Relaxed surfaces of Ti5ON4 (I4/m)

Miller indices refer to the conventional cell with roughly a = 6.7 Å, c = 4.2 Å. A slab's termination, or an adsorbate's site, needn't be the most stable one. Unless it was free, the lattice is the bulk crystal's, which may come from another functional.

A (001) slab (20 N, 5 O and 25 Ti atoms), relaxed in r2SCAN:
50
Lattice="6.715 0 0 0 6.715 0 0 0 23.174" pbc="T T F"
O 0 0 7.348
N 2.663 1.334 7.278
N 5.381 2.663 7.278
N 1.334 4.052 7.278
N 4.052 5.381 7.278
Ti 4.606 0.749 7.472
Ti 0.749 2.109 7.472
Ti 3.358 3.358 7.489
Ti 5.966 4.606 7.472
Ti 2.109 5.966 7.472
Ti 0 0 9.423
N 4.698 0.705 9.48
Ti 2.64 1.252 9.466
N 0.705 2.017 9.48
Ti 5.463 2.64 9.466
O 3.358 3.358 9.497
Ti 1.252 4.076 9.466
N 6.01 4.698 9.48
Ti 4.076 5.463 9.466
N 2.017 6.01 9.48
O 0 0 11.587
Ti 4.616 0.729 11.587
N 2.664 1.339 11.587
Ti 0.729 2.099 11.587
N 5.376 2.664 11.587
Ti 3.358 3.358 11.587
N 1.339 4.051 11.587
Ti 5.986 4.616 11.587
N 4.051 5.376 11.587
Ti 2.099 5.986 11.587
N 4.698 0.705 13.694
Ti 2.64 1.252 13.708
N 0.705 2.017 13.694
Ti 5.463 2.64 13.708
O 3.358 3.358 13.677
Ti 1.252 4.076 13.708
N 6.01 4.698 13.694
Ti 4.076 5.463 13.708
N 2.017 6.01 13.694
Ti 0 0 13.751
Ti 4.606 0.749 15.702
Ti 0.749 2.109 15.702
Ti 3.358 3.358 15.685
Ti 5.966 4.606 15.702
Ti 2.109 5.966 15.702
O 0 0 15.826
N 2.663 1.334 15.896
N 5.381 2.663 15.896
N 1.334 4.052 15.896
N 4.052 5.381 15.896

A (310) slab (20 N, 5 O and 25 Ti atoms), relaxed in r2SCAN:
50
Lattice="4.237 0 0 2.1185 10.6174 0 0 0 23.4036" pbc="T T F"
N 4.237 2.119 7.359
O 2.118 4.252 7.407
N 4.237 6.355 7.373
N 2.119 8.506 7.401
N 4.237 10.606 7.374
Ti 2.119 1.995 7.58
Ti 4.237 4.229 7.602
Ti 2.119 6.495 7.581
Ti 4.237 8.535 7.592
Ti 2.119 10.595 7.575
N 2.118 2.11 9.548
Ti 4.237 2.214 9.546
Ti 4.237 6.37 9.495
O 4.237 0.003 9.621
Ti 2.118 4.267 9.614
N 4.237 4.278 9.595
N 2.119 6.35 9.596
Ti 2.119 8.409 9.598
N 4.237 8.495 9.608
Ti 4.237 10.598 9.555
Ti 2.119 2.105 11.553
N 2.118 0.025 11.712
N 4.237 2.098 11.692
Ti 4.237 4.147 11.679
N 2.119 4.234 11.703
Ti 2.119 6.37 11.702
O 4.237 6.37 11.702
N 2.118 8.506 11.701
Ti 4.237 8.594 11.725
Ti 4.237 0.019 11.851
O 2.119 2.12 13.782
Ti 4.237 2.143 13.849
N 4.237 4.246 13.795
Ti 2.118 4.332 13.806
N 2.118 6.391 13.808
Ti 2.119 8.473 13.79
N 4.237 8.463 13.809
N 4.237 0.013 13.856
Ti 4.237 6.371 13.909
Ti 4.237 10.527 13.858
Ti 4.237 0.129 15.824
Ti 2.118 2.146 15.828
Ti 4.237 4.206 15.812
Ti 2.118 6.246 15.822
Ti 4.237 8.512 15.802
N 2.118 0.005 16.044
N 4.237 2.135 16.029
N 2.118 4.235 16.003
N 4.237 6.386 16.031
O 2.119 8.489 15.996
